Relaxed structures from a DFT study of O on C's site at the Si core of the 30° Shockley partial in SiC (F-43m)

They can include metastable forms and reference structures, such as a clean host or a free molecule. Learned potentials proposed many of the starting structures, and made any amorphous part.

The defect in the dipole's cell (C287OSi288), relaxed in r2SCAN:
576
Lattice="16.4965 -15.1155 0.7512 15.6266 15.1155 -0.6638 0 0 12.3218" pbc="T T T"
C 9.607 7.223 -0.262
Si 20.344 5.341 -0.184
C 20.322 7.222 -0.183
Si 11.403 7.851 -0.184
Si 22.091 7.861 -0.24
C 11.42 9.747 -0.163
C 16.86 2.196 -0.055
Si 13.275 2.824 -0.089
C 13.224 4.71 -0.139
C 18.575 4.711 -0.132
Si 15.004 5.337 -0.123
C 14.986 7.224 -0.133
Si 16.766 7.851 -0.134
C 16.769 9.737 -0.109
Si 13.216 10.371 -0.108
Si 18.546 10.363 -0.13
C 18.566 12.248 -0.077
Si 11.671 0.3 0.043
Si 16.95 0.31 0.034
C 13.26 12.263 -0.042
Si 15.06 12.899 -0.024
C 9.976 -0.362 0.116
Si 22.235 0.249 0.094
C 18.852 -2.844 0.184
Si 9.989 -2.252 0.227
Si 20.624 -2.22 0.211
C 22.517 -5.356 0.34
C 6.462 -5.39 0.445
Si 8.252 -4.814 0.36
Si 24.321 -4.731 0.438
C 8.273 -2.993 0.357
C 24.332 -2.839 0.421
Si 4.704 -2.233 0.542
Si 26.148 -2.191 0.672
C 4.732 -0.337 0.654
Si 3.044 0.318 0.738
C 31.668 -0.321 0.832
Si 29.908 0.316 0.88
C 3.233 2.209 0.91
C 26.283 -0.299 0.952
Si 5.055 2.817 0.974
Si 26.514 2.891 1.12
C 5.096 4.709 1.061
C 24.743 2.336 1.233
C 26.539 4.764 1.156
Si 6.903 5.311 1.197
C 7.368 -0.501 1.257
C 8.786 2.143 1.32
C 10.525 4.698 1.335
C 21.242 4.706 1.338
Si 22.996 5.38 1.264
C 22.982 7.251 1.28
Si 8.711 7.853 1.261
Si 10.567 2.807 1.388
Si 21.279 2.815 1.376
C 15.904 4.71 1.425
Si 12.314 5.332 1.385
Si 17.678 5.339 1.408
C 12.303 7.223 1.369
C 17.657 7.223 1.4
Si 14.091 7.851 1.405
Si 19.432 7.85 1.367
C 14.103 9.742 1.431
C 19.429 9.731 1.391
Si 15.889 10.37 1.443
C 14.183 2.194 1.475
C 19.518 2.194 1.458
Si 15.955 2.824 1.473
C 15.929 12.26 1.503
Si 17.716 12.895 1.49
C 12.529 -0.325 1.621
C 17.841 -0.324 1.596
C 23.082 -0.329 1.612
Si 9.002 0.268 1.571
Si 14.285 0.309 1.586
Si 19.592 0.309 1.575
Si 24.722 0.522 1.611
C 14.39 -12.904 1.678
Si 16.177 -12.274 1.663
C 16.226 -10.384 1.725
Si 18.013 -9.759 1.741
Si 16.218 -4.722 1.743
C 16.172 -2.837 1.696
Si 12.612 -2.21 1.708
Si 17.939 -2.209 1.698
Si 12.685 -9.738 1.77
C 12.687 -7.857 1.791
C 18.028 -7.868 1.767
Si 14.462 -7.233 1.763
Si 19.816 -7.246 1.807
C 19.808 -5.355 1.793
C 14.444 -5.348 1.753
Si 10.888 -4.734 1.812
Si 21.596 -4.728 1.85
C 10.856 -2.852 1.779
C 21.556 -2.839 1.794
Si 7.358 -2.302 1.837
C 23.415 -7.897 1.932
Si 9.134 -7.248 1.886
C 9.124 -5.379 1.902
Si 23.338 -2.185 1.854
C 25.227 -5.361 1.999
Si 5.574 -4.761 2
C 5.587 -2.89 2.031
Si 27.027 -4.737 2.125
Si 5.795 0.273 2.111
C 27.067 -2.843 2.199
Si 28.882 -2.218 2.262
C 2.184 -0.325 2.269
Si 0.436 0.315 2.316
C 29.025 -0.324 2.405
Si 27.29 0.32 2.49
C 5.988 2.152 2.505
C 27.374 2.224 2.628
Si 25.659 5.388 2.718
Si 7.816 2.741 2.784
Si 23.888 2.948 2.803
C 7.813 4.658 2.773
C 23.875 4.802 2.796
C 9.611 7.216 2.824
Si 22.093 7.87 2.836
C 22.161 2.223 2.929
C 13.22 4.706 2.942
C 18.575 4.714 2.945
Si 9.608 5.313 2.851
Si 20.344 5.344 2.89
C 14.986 7.224 2.947
C 20.324 7.227 2.89
Si 11.405 7.849 2.9
Si 16.767 7.853 2.946
C 11.422 9.744 2.923
Si 18.556 10.369 2.949
C 11.485 2.183 2.971
C 16.857 2.197 3.024
Si 13.269 2.818 2.995
Si 18.62 2.83 2.993
Si 15.003 5.336 2.958
C 16.774 9.742 2.971
Si 13.216 10.37 2.976
C 13.26 12.261 3.044
C 18.597 12.261 3.001
C 15.192 -0.321 3.135
C 20.48 -0.313 3.144
Si 11.589 0.302 3.137
Si 16.943 0.311 3.12
Si 22.216 0.333 3.095
Si 15.056 12.898 3.059
C 17.055 -12.904 3.192
Si 13.524 -12.266 3.239
Si 18.852 -12.277 3.208
C 13.512 -2.84 3.248
Si 15.272 -2.206 3.223
C 9.794 -0.343 3.217
C 13.564 -10.376 3.294
C 18.902 -10.385 3.282
Si 20.699 -9.767 3.341
Si 15.343 -9.75 3.275
C 15.353 -7.861 3.299
Si 11.801 -7.233 3.343
Si 17.134 -7.236 3.303
C 11.786 -5.356 3.338
C 17.119 -5.348 3.293
Si 13.552 -4.722 3.294
Si 18.901 -4.723 3.314
C 18.853 -2.835 3.263
Si 9.946 -2.218 3.312
Si 20.627 -2.198 3.288
C 10.03 -7.863 3.4
C 20.72 -7.87 3.361
Si 22.516 -7.247 3.443
C 22.524 -5.338 3.416
Si 8.217 -4.733 3.445
C 8.18 -2.815 3.448
C 6.454 -5.371 3.523
Si 24.322 -4.693 3.495
C 24.337 -2.767 3.45
Si 4.765 -2.241 3.618
Si 26.185 -2.19 3.74
C 4.943 -0.348 3.711
Si 3.141 0.303 3.802
C 31.657 -0.323 3.92
C 26.428 -0.321 4.037
Si 29.911 0.318 3.973
Si 24.786 0.535 3.959
C 3.257 2.198 3.984
Si 5.071 2.808 4.047
C 5.103 4.707 4.134
Si 26.54 2.908 4.203
C 26.551 4.777 4.236
C 24.783 2.355 4.318
Si 6.906 5.314 4.272
Si 8.709 7.867 4.335
C 8.752 2.126 4.42
C 10.519 4.69 4.42
C 21.231 4.741 4.425
Si 22.989 5.405 4.35
C 22.98 7.268 4.359
Si 19.43 7.853 4.445
C 19.51 2.21 4.54
Si 10.554 2.794 4.477
Si 21.262 2.861 4.463
C 15.905 4.711 4.505
Si 12.312 5.328 4.468
Si 17.678 5.34 4.488
C 12.302 7.22 4.452
C 17.657 7.224 4.48
Si 14.091 7.85 4.487
C 14.104 9.741 4.513
C 19.426 9.732 4.472
Si 15.891 10.37 4.523
C 23.21 -0.267 4.598
C 14.186 2.195 4.555
Si 15.956 2.826 4.554
C 15.931 12.26 4.581
Si 17.719 12.896 4.564
Si 16.178 -12.27 4.744
C 12.538 -0.327 4.673
C 17.836 -0.317 4.68
Si 14.29 0.31 4.653
Si 19.583 0.324 4.656
C 14.394 -12.901 4.76
C 16.228 -10.379 4.806
Si 18.014 -9.751 4.822
C 18.032 -7.86 4.847
Si 14.466 -7.228 4.845
C 14.448 -5.344 4.836
Si 16.221 -4.718 4.825
C 10.858 -2.854 4.835
C 16.174 -2.833 4.779
Si 12.613 -2.211 4.777
Si 17.942 -2.202 4.78
Si 8.931 0.262 4.824
Si 12.694 -9.73 4.851
C 12.693 -7.85 4.874
Si 9.135 -7.243 4.947
Si 19.821 -7.236 4.887
C 9.126 -5.377 4.948
C 19.817 -5.341 4.871
Si 10.89 -4.734 4.88
Si 21.607 -4.705 4.925
C 21.58 -2.808 4.863
Si 23.369 -2.136 4.903
C 23.417 -7.891 5.009
C 25.221 -5.338 5.068
Si 5.572 -4.764 5.091
C 5.575 -2.898 5.144
Si 7.336 -2.294 5.098
Si 27.026 -4.731 5.206
C 27.066 -2.841 5.285
Si 28.88 -2.21 5.349
C 2.198 -0.323 5.318
Si 0.445 0.316 5.378
Si 5.719 0.291 5.364
C 29.023 -0.316 5.502
Si 27.278 0.337 5.574
C 5.955 2.178 5.603
C 7.34 -0.487 5.679
C 27.385 2.235 5.709
Si 25.657 5.401 5.795
Si 7.797 2.758 5.874
Si 23.892 2.938 5.853
C 7.807 4.67 5.854
C 23.877 4.805 5.864
Si 9.605 5.321 5.931
C 9.607 7.23 5.903
Si 22.09 7.872 5.918
C 22.159 2.247 5.984
C 13.225 4.71 6.023
C 18.572 4.72 6.028
Si 15.006 5.338 6.04
Si 20.336 5.367 5.971
C 14.987 7.224 6.029
C 20.319 7.24 5.972
Si 11.404 7.854 5.981
Si 16.768 7.851 6.028
C 11.42 9.749 6.004
Si 18.547 10.363 6.031
Si 22.26 0.361 6.071
C 11.503 2.185 6.05
C 16.857 2.2 6.109
Si 13.276 2.825 6.074
Si 18.618 2.835 6.076
C 16.77 9.738 6.053
Si 13.216 10.372 6.057
C 18.567 12.248 6.085
C 13.26 12.263 6.127
Si 15.061 12.899 6.142
C 15.187 -0.317 6.223
C 20.511 -0.295 6.188
Si 11.672 0.301 6.207
Si 16.952 0.315 6.208
C 17.059 -12.904 6.269
Si 13.531 -12.262 6.323
Si 18.857 -12.276 6.284
C 13.507 -2.832 6.33
C 18.866 -2.826 6.339
Si 15.274 -2.201 6.306
C 9.977 -0.361 6.278
C 13.57 -10.371 6.375
C 18.905 -10.384 6.357
Si 20.702 -9.768 6.418
Si 15.347 -9.746 6.357
C 15.358 -7.858 6.38
C 20.722 -7.868 6.44
Si 11.8 -7.224 6.424
Si 17.138 -7.231 6.384
C 11.78 -5.344 6.419
C 17.127 -5.343 6.373
Si 13.551 -4.716 6.375
Si 18.908 -4.714 6.393
Si 9.991 -2.249 6.389
Si 20.641 -2.179 6.355
C 10.025 -7.842 6.479
Si 22.516 -7.242 6.52
C 22.523 -5.333 6.493
Si 8.254 -4.809 6.52
C 8.274 -2.99 6.517
C 24.329 -2.761 6.522
C 6.462 -5.382 6.604
Si 24.316 -4.679 6.568
Si 4.704 -2.232 6.704
Si 26.157 -2.173 6.81
C 4.733 -0.336 6.816
Si 3.044 0.319 6.901
C 31.676 -0.321 7.002
C 26.342 -0.288 7.061
Si 29.919 0.318 7.054
C 3.234 2.21 7.072
Si 5.056 2.82 7.135
C 5.097 4.713 7.221
Si 26.529 2.912 7.269
C 26.55 4.782 7.312
C 7.368 -0.499 7.418
C 24.756 2.39 7.358
Si 6.903 5.317 7.356
Si 22.992 5.414 7.421
C 22.984 7.275 7.44
Si 8.705 7.875 7.417
C 23.127 -0.294 7.548
C 8.786 2.145 7.481
Si 10.567 2.809 7.55
Si 21.263 2.892 7.516
C 10.526 4.701 7.496
C 21.23 4.764 7.494
Si 12.315 5.334 7.547
C 12.304 7.225 7.532
Si 19.433 7.855 7.53
Si 24.771 0.558 7.604
C 14.186 2.197 7.639
C 19.524 2.217 7.618
Si 15.957 2.827 7.637
C 15.906 4.712 7.588
Si 17.68 5.342 7.572
C 17.659 7.226 7.563
Si 14.092 7.852 7.567
C 14.103 9.742 7.595
C 19.43 9.734 7.553
Si 15.89 10.37 7.606
Si 9.002 0.27 7.733
Si 19.653 0.334 7.736
C 15.929 12.26 7.667
Si 17.716 12.895 7.653
C 14.398 -12.9 7.843
Si 16.182 -12.271 7.826
C 12.532 -0.322 7.785
C 17.883 -0.309 7.766
Si 14.289 0.312 7.752
C 16.23 -10.38 7.887
Si 18.016 -9.754 7.902
Si 12.694 -9.728 7.929
C 18.033 -7.861 7.928
Si 14.469 -7.225 7.923
C 14.453 -5.341 7.914
Si 16.228 -4.713 7.904
C 10.859 -2.848 7.941
C 16.188 -2.827 7.858
C 21.571 -2.813 7.939
Si 12.615 -2.206 7.87
Si 17.963 -2.195 7.861
C 12.695 -7.848 7.951
Si 9.138 -7.236 8.046
Si 19.821 -7.236 7.967
C 19.817 -5.342 7.951
Si 10.891 -4.728 7.973
Si 21.603 -4.706 8.003
Si 7.359 -2.301 7.998
Si 23.336 -2.127 7.96
C 23.415 -7.887 8.089
C 9.127 -5.37 8.063
C 25.212 -5.319 8.15
Si 5.576 -4.759 8.162
C 5.589 -2.889 8.193
Si 27.019 -4.719 8.284
Si 5.795 0.274 8.272
C 27.046 -2.825 8.361
Si 28.869 -2.21 8.427
C 2.184 -0.326 8.434
Si 0.434 0.315 8.484
C 29.003 -0.316 8.572
Si 27.251 0.329 8.651
C 5.988 2.153 8.665
C 27.369 2.23 8.784
Si 7.816 2.743 8.944
Si 23.894 3.002 8.932
C 7.812 4.662 8.932
C 23.883 4.839 8.948
Si 25.668 5.403 8.875
C 22.159 2.321 9.025
Si 9.606 5.318 9.008
C 9.607 7.227 8.979
Si 22.095 7.874 9.002
Si 22.376 0.466 9.086
C 11.486 2.184 9.132
C 13.221 4.707 9.103
C 18.579 4.718 9.11
Si 15.004 5.337 9.12
Si 20.346 5.354 9.059
C 14.987 7.224 9.109
C 20.325 7.235 9.06
Si 11.402 7.855 9.058
Si 16.769 7.853 9.109
C 16.776 9.741 9.133
C 11.415 9.753 9.081
Si 13.212 10.374 9.137
Si 18.557 10.368 9.112
C 16.865 2.2 9.188
Si 13.269 2.82 9.156
Si 18.628 2.834 9.156
C 13.25 12.265 9.207
C 18.598 12.26 9.163
Si 15.049 12.899 9.222
C 15.207 -0.317 9.296
C 20.614 -0.281 9.317
Si 11.589 0.303 9.298
Si 16.966 0.315 9.282
C 17.054 -12.904 9.357
Si 13.521 -12.265 9.4
Si 18.852 -12.276 9.371
C 18.902 -10.385 9.444
Si 15.345 -9.747 9.436
C 13.519 -2.835 9.409
C 18.886 -2.816 9.426
Si 15.282 -2.201 9.383
C 9.794 -0.341 9.378
C 13.565 -10.373 9.454
Si 20.699 -9.766 9.502
C 15.356 -7.857 9.46
C 20.719 -7.868 9.522
Si 11.807 -7.226 9.503
Si 17.138 -7.231 9.464
C 11.791 -5.35 9.498
C 17.129 -5.34 9.453
Si 13.558 -4.718 9.454
Si 18.913 -4.711 9.475
Si 9.946 -2.217 9.474
Si 20.676 -2.178 9.452
C 10.037 -7.851 9.559
Si 22.515 -7.245 9.602
C 22.517 -5.336 9.575
Si 8.219 -4.731 9.608
C 8.18 -2.814 9.61
C 24.295 -2.704 9.639
C 6.456 -5.368 9.688
Si 24.304 -4.671 9.656
Si 4.765 -2.241 9.78
Si 26.149 -2.171 9.906
C 4.944 -0.348 9.872
Si 24.668 0.583 9.904
Si 3.142 0.303 9.964
C 31.64 -0.321 10.085
Si 29.885 0.318 10.138
C 3.257 2.197 10.145
C 26.313 -0.304 10.19
Si 5.07 2.807 10.208
C 5.102 4.705 10.294
C 24.765 2.352 10.444
Si 26.525 2.902 10.354
C 26.548 4.774 10.395
Si 6.904 5.313 10.433
Si 22.995 5.395 10.516
C 22.983 7.261 10.525
Si 8.706 7.866 10.493
C 8.752 2.126 10.58
Si 10.553 2.795 10.636
Si 21.282 2.834 10.611
C 10.518 4.691 10.578
C 21.241 4.724 10.593
Si 12.311 5.329 10.627
C 12.301 7.222 10.61
C 17.658 7.223 10.643
Si 19.432 7.85 10.612
Si 14.09 7.85 10.646
C 19.427 9.729 10.638
C 14.187 2.196 10.715
C 19.526 2.204 10.701
Si 15.958 2.826 10.714
C 15.906 4.711 10.667
Si 17.68 5.339 10.651
C 14.103 9.741 10.671
Si 15.89 10.37 10.683
C 15.93 12.26 10.739
Si 17.718 12.896 10.724
C 12.538 -0.326 10.831
C 17.871 -0.315 10.836
Si 14.292 0.31 10.81
Si 19.637 0.321 10.811
C 14.383 -12.902 10.924
Si 16.171 -12.272 10.907
C 16.183 -2.831 10.938
Si 12.614 -2.211 10.936
Si 17.955 -2.201 10.938
C 16.223 -10.382 10.968
Si 18.011 -9.755 10.983
Si 12.691 -9.732 11.011
C 12.692 -7.851 11.034
C 18.028 -7.865 11.009
Si 14.466 -7.228 11.006
Si 19.816 -7.245 11.049
C 19.809 -5.354 11.035
C 14.45 -5.344 10.997
Si 10.89 -4.735 11.04
Si 16.224 -4.717 10.986
C 10.859 -2.855 10.995
C 21.574 -2.847 11.043
Si 8.93 0.262 10.984
Si 9.137 -7.245 11.109
C 9.127 -5.379 11.109
Si 21.596 -4.733 11.091
C 23.414 -7.893 11.168
C 25.213 -5.336 11.228
Si 23.365 -2.277 11.198
Si 5.572 -4.766 11.255
C 5.576 -2.899 11.306
Si 7.336 -2.295 11.26
Si 27.018 -4.726 11.366
C 27.046 -2.832 11.446
O 23.218 -0.639 11.394
Si 28.862 -2.207 11.509
C 2.195 -0.323 11.477
Si 0.44 0.314 11.536
Si 5.719 0.29 11.525
C 28.965 -0.312 11.661
Si 27.19 0.336 11.742
C 7.34 -0.488 11.841
C 5.955 2.176 11.764
C 27.355 2.229 11.872
Si 7.797 2.756 12.035
Si 23.895 2.879 12.018
C 7.807 4.668 12.015
C 23.877 4.761 12.029
Si 25.653 5.383 11.957
C 22.182 2.133 12.131
Si 9.604 5.317 12.09
C 11.502 2.185 12.21
Si 18.624 2.827 12.235
C 17.056 -12.906 12.429
Si 18.854 -12.279 12.444
C 15.185 -0.319 12.375
C 20.495 -0.336 12.381
Si 13.512 -12.269 12.484
C 13.56 -10.378 12.536
C 18.902 -10.388 12.518
Si 15.34 -9.752 12.518
C 15.352 -7.864 12.541
Si 17.132 -7.239 12.545
C 17.119 -5.352 12.535
Si 13.548 -4.72 12.535
C 13.505 -2.835 12.489
Si 15.271 -2.205 12.463
Si 20.699 -9.774 12.579
C 10.02 -7.856 12.641
C 20.717 -7.878 12.602
Si 11.796 -7.232 12.584
C 11.777 -5.35 12.58
Si 18.898 -4.73 12.557
Si 22.512 -7.258 12.685
